Relaxed structures: C2/m CuAl(11-2) on P63/mmc Lu(10-11)

2 cells of CuAl(11-2) on 5 of Lu(10-11), with [021] along [4-51-3]; the film is strained by +2.5% and −0.9% in the plane and −0.4% along its normal. The learned potential PET-MAD placed the film on the substrate, for up to three pairs of terminations. DFT then relaxed up to 6 Å on each side of the interface, with the rest of the substrate held and the rest of the film rigid, and the same atoms of each slab alone.

The interface (50 Al, 50 Cu and 50 Lu atoms), relaxed in r2SCAN+rVV10:
150
Lattice="-8.7496 -6.2451 0 8.7496 -6.2451 0 0 0 38.4" pbc="T T F"
Lu 0.005 -11.326 7.347
Lu -5.245 -5.08 7.347
Lu -1.745 -5.08 7.347
Lu 1.755 -5.08 7.347
Lu 5.254 -5.08 7.347
Lu -3.498 -7.956 7.79
Lu 0.002 -7.956 7.79
Lu 3.502 -7.956 7.79
Lu -1.748 -1.711 7.79
Lu 1.752 -1.711 7.79
Lu -1.75 -9.892 9.818
Lu 1.75 -9.892 9.818
Lu -3.499 -3.647 9.818
Lu 0 -3.647 9.818
Lu 3.5 -3.647 9.818
Lu -5.247 -6.53 10.294
Lu -1.747 -6.53 10.294
Lu 1.753 -6.53 10.294
Lu 5.253 -6.53 10.294
Lu 0.003 -0.284 10.294
Lu -3.5 -8.484 12.437
Lu 0 -8.484 12.437
Lu 3.5 -8.484 12.437
Lu -1.75 -2.239 12.437
Lu 1.75 -2.239 12.437
Lu -7 -5.116 12.879
Lu -3.5 -5.116 12.879
Lu 0 -5.116 12.879
Lu 3.5 -5.116 12.879
Lu 7 -5.116 12.879
Lu 5.28 -7.065 15.04
Lu -5.24 -7.007 15.046
Lu 0.026 -0.81 15.039
Lu 1.699 -7.063 15.072
Lu -1.773 -7.028 15.109
Lu -3.494 -9.887 15.395
Lu 1.718 -3.712 15.435
Lu -0.029 -9.887 15.504
Lu 3.497 -9.855 15.5
Lu -1.755 -3.678 15.505
Lu 3.563 -5.551 17.418
Lu 7.028 -5.656 17.532
Lu -7.019 -5.598 17.541
Lu -3.585 -5.527 17.687
Lu -0.074 -5.692 17.787
Lu -5.341 -8.458 17.979
Lu 0.165 -2.317 18.1
Lu -1.985 -8.624 18.179
Lu 1.711 -8.436 18.267
Lu 5.363 -8.357 18.262
Cu 2.179 -4.426 19.548
Al 4.723 -3.993 19.829
Al -0.142 -10.593 19.873
Cu 2.343 -10.629 19.854
Al -5.151 -6.415 20.142
Cu 6.235 -5.891 20.134
Cu -2.212 -5.805 20.11
Al 3.658 -6.44 20.177
Cu -7.678 -6.619 20.276
Al -0.132 -4.213 20.376
Al -4.089 -4.014 20.362
Cu 1.198 -6.552 20.464
Al -1.082 -1.599 20.641
Al -0.78 -7.866 20.658
Cu -3.476 -7.986 20.781
Al 2.394 -2.481 20.937
Al 2.507 -8.687 21.166
Cu 5.206 -7.971 21.198
Cu -2.052 -9.937 21.433
Cu -2.095 -3.709 21.757
Cu -0.702 -11.944 22.085
Cu -0.718 -5.737 22.214
Al -6.82 -5.01 22.197
Al 1.984 -4.955 22.191
Al -3.278 -5.826 22.452
Al 5.501 -5.681 22.514
Cu -5.418 -7.114 22.644
Cu 3.357 -7.029 22.733
Al 0.759 -1.206 22.801
Al 0.796 -7.409 22.91
Al -3.982 -9.224 23.034
Cu -1.816 -7.916 22.971
Cu -1.779 -1.639 23.089
Al -4.01 -3.015 23.2
Al -0.349 -9.972 23.457
Al -0.286 -3.772 23.546
Cu 2.231 -2.964 23.548
Cu 2.203 -9.238 23.604
Cu -5.079 -5.028 24.125
Cu 3.692 -4.968 24.119
Cu -3.666 -7.023 24.645
Cu 5.101 -6.997 24.651
Al -1.123 -6.245 24.712
Al 7.681 -6.195 24.68
Al -6.197 -6.987 25.091
Al 2.553 -6.987 25.091
Cu 0.391 -8.341 25.218
Cu 0.391 -2.096 25.218
Al -2.193 -8.76 25.373
Al -2.193 -2.515 25.373
Cu 3.972 -9.181 25.529
Cu 3.972 -2.935 25.529
Al 1.81 -10.536 25.654
Al 1.81 -4.29 25.654
Al -3.334 -5.034 26.038
Al 5.416 -5.034 26.038
Cu -0.745 -10.506 26.073
Cu -0.745 -4.261 26.073
Cu -8.071 -6.294 26.601
Cu 0.679 -6.294 26.601
Cu 2.114 -8.334 27.133
Cu 2.114 -2.089 27.133
Al -4.036 -7.529 27.203
Al 4.714 -7.529 27.203
Al -0.43 -8.295 27.609
Al -0.43 -2.05 27.609
Cu -2.619 -9.641 27.707
Cu -2.619 -3.396 27.707
Al -5.144 -3.765 27.922
Al 3.606 -3.765 27.922
Cu 1.006 -10.496 28.003
Cu 1.006 -4.251 28.003
Al -1.169 -5.604 28.143
Al 7.581 -5.604 28.143
Al -6.277 -6.311 28.448
Al 2.473 -6.311 28.448
Cu -3.71 -5.568 28.55
Cu 5.04 -5.568 28.55
Cu -2.376 -7.635 29.169
Cu 6.374 -7.635 29.169
Cu -0.879 -9.634 29.636
Cu -0.879 -3.389 29.636
Al 1.666 -8.845 29.659
Al 1.666 -2.6 29.659
Al -3.323 -9.781 30.225
Cu -5.645 -4.671 30.19
Cu 3.105 -4.671 30.19
Al -3.323 -3.536 30.225
Al 0.633 -11.221 30.541
Cu -1.89 -5.523 30.482
Cu 6.86 -5.523 30.482
Al 0.633 -4.976 30.541
Al -0.372 -7.426 30.606
Al -0.372 -1.181 30.606
Al -4.133 -6.67 30.769
Al 4.617 -6.67 30.769
Cu -6.662 -6.821 30.893
Cu 2.088 -6.821 30.893
Cu -5.225 -8.747 31.21
Cu 3.525 -8.747 31.21

The strained slab of C2/m CuAl(11-2) alone (50 Al and 50 Cu atoms), relaxed in r2SCAN+rVV10:
100
Lattice="-8.7496 -6.2451 0 8.7496 -6.2451 0 0 0 25.6" pbc="T T F"
Cu 2.299 -10.831 7.121
Cu 2.299 -4.587 7.122
Al -5.042 -6.476 7.346
Al 3.708 -6.476 7.346
Al -4.12 -3.941 7.439
Al 4.628 -3.941 7.44
Al -0.086 -10.607 7.474
Cu -2.455 -5.883 7.519
Cu 6.294 -5.884 7.519
Al -0.088 -4.365 7.473
Al -0.969 -7.933 7.842
Cu -7.595 -6.631 7.778
Cu 1.156 -6.632 7.778
Al -0.969 -1.689 7.842
Al 2.382 -8.738 8.195
Al 2.38 -2.493 8.195
Cu -3.492 -7.976 8.335
Cu 5.258 -7.976 8.335
Cu -2.074 -9.992 8.799
Cu -2.074 -3.747 8.8
Cu -0.746 -5.799 9.435
Cu 8.003 -5.799 9.434
Al -6.823 -5.024 9.541
Al 1.925 -5.024 9.541
Al -3.277 -5.782 9.818
Al 5.473 -5.781 9.818
Cu -5.426 -7.122 9.936
Cu 3.324 -7.122 9.936
Al 0.751 -7.526 10.101
Al 0.751 -1.28 10.102
Cu -1.802 -7.969 10.303
Cu -1.802 -1.724 10.303
Al -4.006 -9.284 10.374
Al -4.006 -3.039 10.374
Al -0.362 -10.052 10.761
Cu 2.213 -9.262 10.845
Al -0.362 -3.806 10.76
Cu 2.213 -3.017 10.844
Cu -5.083 -5.047 11.409
Cu 3.666 -5.047 11.409
Cu -3.685 -7.077 11.922
Cu 5.065 -7.077 11.922
Al -1.126 -6.296 11.98
Al 7.623 -6.296 11.98
Al -6.217 -7.048 12.351
Al 2.532 -7.048 12.351
Cu 0.37 -8.402 12.478
Cu 0.37 -2.156 12.478
Al -2.213 -8.821 12.633
Al -2.213 -2.576 12.633
Cu 3.951 -9.242 12.789
Cu 3.951 -2.996 12.789
Al 1.789 -10.597 12.914
Al 1.789 -4.351 12.914
Cu -0.765 -10.567 13.333
Al -3.355 -5.094 13.298
Al 5.395 -5.094 13.298
Cu -0.766 -4.322 13.333
Cu -8.091 -6.355 13.861
Cu 0.658 -6.355 13.861
Cu 2.093 -8.395 14.393
Cu 2.093 -2.15 14.393
Al -4.057 -7.59 14.463
Al 4.693 -7.59 14.463
Al -0.451 -8.356 14.869
Al -0.451 -2.111 14.869
Cu -2.64 -9.702 14.967
Cu -2.64 -3.457 14.967
Al -5.165 -3.825 15.182
Al 3.585 -3.825 15.182
Cu 0.985 -10.557 15.263
Cu 0.985 -4.312 15.263
Al -1.189 -5.664 15.403
Al 7.56 -5.664 15.403
Al -6.298 -6.371 15.708
Al 2.452 -6.371 15.708
Cu -3.73 -5.629 15.81
Cu 5.019 -5.629 15.81
Cu -2.397 -7.695 16.429
Cu 6.353 -7.695 16.429
Cu -0.9 -9.695 16.896
Al 1.645 -8.906 16.919
Cu -0.9 -3.45 16.896
Al 1.645 -2.661 16.919
Al -3.343 -9.842 17.485
Cu -5.666 -4.731 17.45
Cu 3.084 -4.731 17.45
Al -3.343 -3.597 17.485
Cu -1.911 -5.584 17.742
Cu 6.839 -5.584 17.742
Al 0.612 -11.282 17.801
Al 0.612 -5.037 17.801
Al -0.392 -7.487 17.866
Al -0.392 -1.242 17.866
Al -4.153 -6.731 18.029
Al 4.596 -6.731 18.029
Cu -6.682 -6.882 18.153
Cu 2.067 -6.882 18.153
Cu 3.504 -8.808 18.47
Cu 3.504 -2.563 18.47

The interface (50 Al, 50 Cu and 50 Lu atoms), relaxed in r2SCAN+rVV10:
150
Lattice="-8.7496 -6.2451 0 8.7496 -6.2451 0 0 0 38.4" pbc="T T F"
Lu 0.005 -11.326 7.429
Lu -5.245 -5.08 7.429
Lu -1.745 -5.08 7.429
Lu 1.755 -5.08 7.429
Lu 5.254 -5.08 7.429
Lu -3.498 -7.956 7.872
Lu 0.002 -7.956 7.872
Lu 3.502 -7.956 7.872
Lu -1.748 -1.711 7.872
Lu 1.752 -1.711 7.872
Lu -1.75 -9.892 9.9
Lu 1.75 -9.892 9.9
Lu -3.499 -3.647 9.9
Lu 0 -3.647 9.9
Lu 3.5 -3.647 9.9
Lu -5.247 -6.53 10.376
Lu -1.747 -6.53 10.376
Lu 1.753 -6.53 10.376
Lu 5.253 -6.53 10.376
Lu 0.003 -0.284 10.376
Lu -3.5 -8.484 12.52
Lu 0 -8.484 12.52
Lu 3.5 -8.484 12.52
Lu -1.75 -2.239 12.52
Lu 1.75 -2.239 12.52
Lu -7 -5.116 12.961
Lu -3.5 -5.116 12.961
Lu 0 -5.116 12.961
Lu 3.5 -5.116 12.961
Lu 7 -5.116 12.961
Lu -5.285 -6.82 14.943
Lu -1.762 -7.119 15.241
Lu 1.693 -6.992 15.208
Lu 5.296 -7.018 15.212
Lu 0.106 -0.884 15.234
Lu -1.733 -3.727 15.4
Lu -0.006 -9.967 15.529
Lu 1.731 -3.765 15.529
Lu 5.26 -3.769 15.482
Lu 3.54 -9.778 15.707
Lu -5.243 -8.247 17.526
Lu -3.55 -5.638 17.667
Lu 7.262 -5.906 17.781
Lu -0.206 -5.454 17.871
Lu -6.877 -5.313 17.889
Lu 3.48 -5.464 18.14
Lu -2.561 -2.708 18.235
Lu -2.167 -9.03 18.309
Lu 1.153 -8.349 18.357
Lu 0.665 -2.257 18.534
Cu 3.635 -9.257 19.133
Cu 4.042 -3.03 19.774
Cu 5.147 -7.085 19.913
Cu -3.506 -7.123 19.989
Al -6.009 -7.1 20.216
Cu 0.448 -12.053 20.275
Al -0.962 -7.417 20.326
Cu 0.89 -5.829 20.334
Al -2.176 -5.083 20.307
Al 6.446 -5.105 20.448
Al -1.253 -1.316 20.471
Al 2.87 -7.328 20.592
Cu -4.65 -4.978 20.604
Al 1.929 -10.029 20.807
Al 1.997 -3.711 20.821
Cu 4.04 -5.09 20.915
Cu -0.555 -9.777 20.996
Cu -0.482 -3.615 21.05
Al -3.414 -2.845 21.262
Al -3.002 -8.969 21.42
Cu 0.879 -1.639 21.807
Cu 0.899 -7.898 21.916
Al -3.909 -6.561 22.439
Cu -6.522 -5.858 22.353
Al 4.934 -6.606 22.535
Cu 2.235 -5.84 22.511
Al -0.325 -12.08 22.696
Al -0.312 -5.795 22.651
Cu -2.45 -4.499 22.882
Cu 6.309 -4.508 22.965
Al -5.052 -4.113 23.054
Al 3.721 -4.046 23.092
Cu 1.121 -9.96 23.236
Cu 1.136 -3.666 23.25
Al -1.045 -2.374 23.297
Al -0.992 -8.594 23.365
Al -6.163 -7.811 23.746
Cu -3.545 -8.568 23.827
Cu 5.187 -8.631 23.822
Al 2.623 -7.84 23.769
Cu -2.107 -6.562 24.335
Cu 6.658 -6.593 24.369
Cu -0.697 -10.808 24.903
Al -6.854 -5.335 24.937
Al 1.895 -5.335 24.937
Cu -0.697 -4.563 24.903
Al -3.252 -4.591 25.32
Al 5.497 -4.591 25.32
Cu 3.335 -9.482 25.446
Cu 3.335 -3.237 25.446
Al 0.752 -9.063 25.601
Al 0.752 -2.818 25.601
Cu -1.833 -8.642 25.757
Cu -1.833 -2.397 25.757
Al -3.995 -7.287 25.882
Al 4.754 -7.287 25.882
Cu -6.536 -7.321 26.297
Cu 2.213 -7.321 26.297
Al -0.39 -6.544 26.266
Al -0.39 -0.299 26.266
Cu -5.131 -5.286 26.828
Cu 3.619 -5.286 26.828
Cu -3.692 -9.485 27.362
Cu -3.692 -3.24 27.362
Al -1.1 -10.283 27.456
Al -1.1 -4.037 27.456
Al 2.531 -9.53 27.85
Al 2.531 -3.284 27.85
Cu 0.34 -8.188 27.905
Cu 0.34 -1.942 27.905
Al -2.214 -7.774 28.111
Al 6.536 -7.774 28.111
Cu -4.795 -7.36 28.265
Cu 3.954 -7.36 28.265
Al -6.953 -5.991 28.387
Al 1.796 -5.991 28.387
Al -3.377 -5.275 28.645
Al 5.372 -5.275 28.645
Cu -0.738 -6.024 28.773
Cu 8.012 -6.024 28.773
Cu 0.594 -10.197 29.414
Cu 0.594 -3.951 29.414
Cu 2.029 -8.19 29.865
Cu 2.029 -1.945 29.865
Al -3.881 -8.959 29.975
Al 4.868 -8.959 29.975
Al -0.485 -8.146 30.357
Cu -2.628 -6.848 30.424
Cu 6.121 -6.848 30.424
Al -0.485 -1.901 30.357
Al -1.403 -10.822 30.706
Cu -7.772 -6.085 30.696
Cu 0.978 -6.085 30.696
Al -1.403 -4.577 30.706
Al 2.637 -10.402 30.781
Al -5.171 -6.661 30.785
Al 3.579 -6.661 30.785
Al 2.637 -4.157 30.781
Cu -3.773 -4.78 31.106
Cu 4.976 -4.78 31.106

The strained slab of C2/m CuAl(11-2) alone (50 Al and 50 Cu atoms), relaxed in r2SCAN+rVV10:
100
Lattice="-8.7496 -6.2451 0 8.7496 -6.2451 0 0 0 25.6" pbc="T T F"
Cu 3.787 -9.037 7.12
Cu 3.788 -2.793 7.119
Cu -3.532 -7.109 7.426
Cu 5.218 -7.109 7.427
Al -6.054 -6.956 7.534
Al 2.695 -6.954 7.533
Al -1.077 -7.734 7.671
Al -2.068 -5.265 7.729
Al 6.681 -5.264 7.728
Al -1.077 -1.488 7.671
Cu 0.436 -12.068 7.832
Cu 0.436 -5.822 7.832
Al 1.885 -10.095 8.083
Cu -4.552 -4.969 8.104
Cu 4.198 -4.968 8.106
Al 1.885 -3.85 8.083
Al -3.105 -9.151 8.649
Al -3.106 -2.906 8.648
Cu -0.561 -9.926 8.673
Cu -0.561 -3.681 8.673
Cu 0.93 -7.924 9.132
Cu 0.93 -1.679 9.132
Cu -6.482 -5.875 9.769
Cu 2.268 -5.875 9.769
Al -3.899 -6.618 9.858
Al 4.851 -6.618 9.859
Al -0.272 -12.141 10.172
Al -0.272 -5.896 10.172
Cu -2.437 -4.566 10.318
Cu 6.312 -4.566 10.318
Al -5.033 -4.069 10.382
Al 3.717 -4.069 10.383
Cu 1.181 -9.938 10.602
Cu 1.181 -3.692 10.602
Al -1.01 -8.598 10.714
Al -1.01 -2.353 10.714
Al -6.146 -7.839 11.112
Al 2.603 -7.839 11.112
Cu -3.554 -8.622 11.182
Cu 5.196 -8.622 11.182
Cu -2.106 -6.602 11.736
Cu 6.643 -6.602 11.736
Cu -0.69 -10.816 12.262
Al -6.847 -5.343 12.297
Al 1.903 -5.343 12.297
Cu -0.69 -4.571 12.262
Al -3.245 -4.599 12.679
Al 5.505 -4.599 12.679
Cu 3.343 -9.49 12.806
Cu 3.343 -3.245 12.806
Al 0.759 -9.071 12.961
Al 0.759 -2.826 12.961
Cu -1.826 -8.651 13.117
Cu -1.826 -2.405 13.117
Al -3.988 -7.296 13.242
Al 4.762 -7.295 13.242
Al -0.382 -6.553 13.626
Al -0.382 -0.307 13.626
Cu -6.529 -7.329 13.657
Cu 2.221 -7.329 13.657
Cu -5.123 -5.294 14.187
Cu 3.626 -5.294 14.187
Cu -3.685 -9.493 14.722
Cu -3.685 -3.248 14.722
Al -1.093 -10.291 14.815
Al -1.093 -4.046 14.815
Al 2.539 -9.538 15.21
Al 2.539 -3.293 15.21
Cu 0.348 -8.196 15.265
Cu 0.348 -1.951 15.265
Al -2.206 -7.782 15.471
Al 6.543 -7.782 15.471
Cu -4.788 -7.368 15.625
Cu 3.962 -7.368 15.625
Al -6.946 -5.999 15.747
Al 1.804 -5.999 15.747
Al -3.37 -5.283 16.005
Al 5.38 -5.283 16.005
Cu -0.73 -6.032 16.133
Cu 8.019 -6.032 16.133
Cu 0.602 -10.205 16.773
Cu 0.602 -3.96 16.773
Cu 2.037 -8.198 17.225
Cu 2.037 -1.953 17.225
Al -3.874 -8.968 17.335
Al 4.876 -8.968 17.335
Al -0.478 -8.154 17.717
Al -0.478 -1.909 17.717
Cu -2.621 -6.857 17.784
Cu 6.129 -6.857 17.784
Al -1.396 -10.83 18.065
Al 2.644 -10.41 18.14
Al -5.163 -6.67 18.145
Al 3.587 -6.67 18.145
Cu -7.764 -6.093 18.056
Cu 0.986 -6.093 18.056
Al -1.396 -4.585 18.065
Al 2.644 -4.165 18.14
Cu -3.766 -4.789 18.465
Cu 4.984 -4.789 18.465

The interface (50 Al, 50 Cu and 50 Lu atoms), relaxed in r2SCAN+rVV10:
150
Lattice="-8.7496 -6.2451 0 8.7496 -6.2451 0 0 0 38.4" pbc="T T F"
Lu 0.005 -11.326 7.505
Lu -5.245 -5.08 7.505
Lu -1.745 -5.08 7.505
Lu 1.755 -5.08 7.505
Lu 5.254 -5.08 7.505
Lu -3.498 -7.956 7.949
Lu 0.002 -7.956 7.949
Lu 3.502 -7.956 7.949
Lu -1.748 -1.711 7.949
Lu 1.752 -1.711 7.949
Lu -1.75 -9.892 9.976
Lu 1.75 -9.892 9.976
Lu -3.499 -3.647 9.976
Lu 0 -3.647 9.976
Lu 3.5 -3.647 9.976
Lu -5.247 -6.53 10.453
Lu -1.747 -6.53 10.453
Lu 1.753 -6.53 10.453
Lu 5.253 -6.53 10.453
Lu 0.003 -0.284 10.453
Lu -3.5 -8.484 12.596
Lu 0 -8.484 12.596
Lu 3.5 -8.484 12.596
Lu -1.75 -2.239 12.596
Lu 1.75 -2.239 12.596
Lu -7 -5.116 13.038
Lu -3.5 -5.116 13.038
Lu 0 -5.116 13.038
Lu 3.5 -5.116 13.038
Lu 7 -5.116 13.038
Lu -5.245 -6.946 15.131
Lu 5.377 -7.004 15.159
Lu -0.025 -0.835 15.264
Lu -0.02 -9.827 15.448
Lu -1.795 -7.009 15.392
Lu -3.479 -9.873 15.492
Lu 1.694 -7.034 15.52
Lu 1.658 -3.734 15.524
Lu -1.784 -3.695 15.578
Lu 3.54 -9.712 15.681
Lu -7.046 -5.405 17.383
Lu 7.209 -5.261 17.749
Lu 3.999 -5.73 17.811
Lu 3.316 -2.542 17.776
Lu -3.777 -5.516 17.906
Lu -0.216 -5.389 18.032
Lu -2.888 -2.248 18.332
Lu 0.815 -8.853 18.535
Lu -2.422 -8.418 18.531
Lu 0.282 -1.883 18.568
Cu 2.017 -6.647 19.098
Cu -6.053 -6.742 19.326
Cu 3.491 -8.742 19.48
Cu 5.169 -4.379 20.047
Cu -5.036 -8.741 20.313
Al 2.46 -4.509 20.292
Cu -3.612 -4.341 20.329
Cu 0.463 -12.056 20.358
Al -1.084 -10.178 20.425
Al 6.56 -6.359 20.443
Al -6.107 -4.53 20.432
Al -1.159 -3.776 20.388
Al -2.048 -6.232 20.547
Cu 0.4 -5.781 20.735
Cu 4.037 -6.587 20.766
Cu -4.427 -6.547 21.07
Al 1.94 -7.891 21.21
Al 1.744 -1.54 21.251
Cu -0.609 -7.968 21.422
Al 5.397 -8.608 21.521
Cu -0.714 -1.667 21.511
Al -3.04 -8.716 21.595
Cu 0.831 -9.951 22.047
Cu 0.779 -3.657 22.111
Al 4.776 -4.912 22.546
Cu 2.178 -5.671 22.601
Cu -6.541 -5.682 22.654
Al -3.959 -4.894 22.765
Al -0.364 -11.972 22.872
Al -0.362 -5.676 23.049
Cu 6.235 -6.981 23.148
Cu -2.509 -6.97 23.166
Al -5.085 -7.492 23.27
Al 3.673 -7.365 23.319
Cu 1.073 -7.861 23.505
Al -1.072 -9.198 23.59
Al -1.125 -2.939 23.593
Cu 1.09 -1.626 23.578
Al 2.551 -9.937 23.983
Cu -3.607 -9.199 24.046
Al 2.575 -3.741 23.997
Cu -3.64 -2.892 24.059
Cu 6.569 -4.955 24.548
Cu -2.183 -4.94 24.61
Cu -0.763 -6.968 25.143
Cu -0.763 -0.723 25.143
Al -6.92 -6.196 25.177
Al 1.83 -6.196 25.177
Al -3.318 -6.94 25.559
Al 5.432 -6.94 25.559
Cu -5.48 -8.293 25.686
Cu 3.27 -8.293 25.686
Al 0.686 -8.713 25.841
Al 0.686 -2.468 25.841
Cu -1.899 -9.133 25.997
Cu -1.899 -2.888 25.997
Al -4.061 -4.243 26.122
Al 4.689 -4.243 26.122
Al -0.419 -11.251 26.486
Cu 2.153 -10.46 26.535
Al -0.419 -5.006 26.486
Cu 2.153 -4.215 26.535
Cu -5.189 -6.249 27.029
Cu 3.561 -6.249 27.029
Cu -3.732 -8.297 27.614
Cu 5.018 -8.297 27.614
Al -1.203 -7.467 27.692
Al -1.203 -1.222 27.692
Cu 0.283 -9.589 28.126
Al 2.483 -8.257 28.088
Cu 0.283 -3.344 28.126
Al 2.483 -2.012 28.088
Al -2.288 -10.086 28.31
Al -2.288 -3.84 28.31
Cu -4.851 -4.177 28.501
Cu 3.898 -4.177 28.501
Al -6.971 -5.552 28.64
Al 1.778 -5.552 28.64
Cu -0.712 -11.728 29.056
Cu -0.712 -5.483 29.056
Al -3.958 -6.429 29.194
Al 4.791 -6.429 29.194
Cu 0.506 -7.591 29.628
Cu 0.506 -1.346 29.628
Cu 1.96 -9.591 30.111
Cu 1.96 -3.346 30.111
Al -3.964 -8.879 30.273
Al 4.785 -8.879 30.273
Al -0.578 -9.668 30.589
Al -1.738 -7.152 30.568
Al 7.011 -7.152 30.568
Cu -2.741 -4.798 30.558
Cu 6.009 -4.798 30.558
Al -0.578 -3.422 30.589
Al -6.12 -7.356 30.878
Al 2.63 -7.356 30.878
Cu 1.001 -11.692 30.97
Cu 1.001 -5.446 30.97
Al -5.218 -4.913 31.085
Al 3.532 -4.913 31.085

The strained slab of C2/m CuAl(11-2) alone (50 Al and 50 Cu atoms), relaxed in r2SCAN+rVV10:
100
Lattice="-8.7496 -6.2451 0 8.7496 -6.2451 0 0 0 25.6" pbc="T T F"
Cu -6.314 -6.506 6.882
Cu 2.435 -6.506 6.882
Cu -4.996 -8.64 7.444
Cu 3.754 -8.64 7.444
Cu -3.648 -4.43 7.876
Cu 5.102 -4.43 7.876
Al 2.566 -10.641 8.02
Al 2.566 -4.396 8.02
Al -1.142 -10.104 8.133
Al -1.142 -3.859 8.133
Cu 0.409 -12.045 8.211
Al -2.15 -6.301 8.194
Al 6.6 -6.301 8.194
Cu 0.409 -5.8 8.211
Cu -4.61 -6.574 8.614
Cu 4.14 -6.574 8.614
Al 1.785 -7.904 8.667
Al 1.786 -1.659 8.667
Al -3.21 -8.675 9.121
Al -3.21 -2.43 9.121
Cu -0.674 -7.911 9.159
Cu -0.674 -1.666 9.159
Cu 0.793 -9.942 9.681
Cu 0.793 -3.697 9.681
Cu -6.564 -5.712 10.216
Cu 2.186 -5.712 10.216
Al -3.975 -4.936 10.321
Al 4.775 -4.936 10.321
Al -0.363 -11.961 10.605
Al -0.363 -5.716 10.605
Cu -2.529 -7.011 10.794
Cu 6.221 -7.011 10.794
Al -5.111 -7.483 10.889
Al 3.638 -7.483 10.889
Cu 1.084 -7.894 11.111
Cu 1.084 -1.649 11.111
Al -1.115 -9.229 11.207
Al -1.115 -2.984 11.207
Al 2.526 -9.999 11.605
Al 2.526 -3.754 11.605
Cu -3.641 -9.196 11.665
Cu -3.641 -2.951 11.665
Cu -2.192 -4.978 12.213
Cu 6.558 -4.978 12.213
Cu -0.777 -7 12.749
Cu -0.777 -0.755 12.749
Al -6.934 -6.228 12.784
Al 1.816 -6.228 12.784
Al -3.332 -6.973 13.166
Al 5.418 -6.973 13.166
Cu -5.494 -8.326 13.293
Cu 3.256 -8.326 13.293
Al 0.672 -8.746 13.448
Al 0.672 -2.501 13.448
Cu -1.913 -9.166 13.604
Cu -1.913 -2.921 13.604
Al -4.075 -4.276 13.729
Al 4.675 -4.276 13.729
Al -0.433 -11.284 14.093
Cu 2.139 -10.492 14.142
Al -0.433 -5.039 14.093
Cu 2.139 -4.247 14.142
Cu -5.203 -6.281 14.636
Cu 3.547 -6.281 14.636
Cu -3.746 -8.329 15.221
Cu 5.004 -8.329 15.221
Al -1.217 -7.5 15.299
Al -1.217 -1.255 15.299
Cu 0.269 -9.621 15.733
Al 2.469 -8.29 15.695
Cu 0.269 -3.376 15.733
Al 2.469 -2.045 15.695
Al -2.302 -10.118 15.917
Al -2.302 -3.873 15.917
Cu -4.865 -4.21 16.108
Cu 3.884 -4.21 16.108
Al -6.986 -5.585 16.247
Al 1.764 -5.585 16.247
Cu -0.726 -11.761 16.663
Cu -0.726 -5.515 16.663
Al -3.972 -6.462 16.801
Al 4.777 -6.462 16.801
Cu 0.491 -7.624 17.235
Cu 0.491 -1.379 17.235
Cu 1.946 -9.624 17.718
Cu 1.946 -3.378 17.718
Al -3.978 -8.911 17.88
Al 4.771 -8.911 17.88
Al -0.592 -9.7 18.196
Al -1.752 -7.185 18.175
Al 6.997 -7.185 18.175
Cu -2.755 -4.831 18.165
Cu 5.995 -4.831 18.165
Al -0.592 -3.455 18.196
Al -6.134 -7.389 18.485
Al 2.616 -7.389 18.485
Cu 0.987 -11.724 18.577
Cu 0.987 -5.479 18.577
Al -5.232 -4.946 18.692
Al 3.518 -4.946 18.692
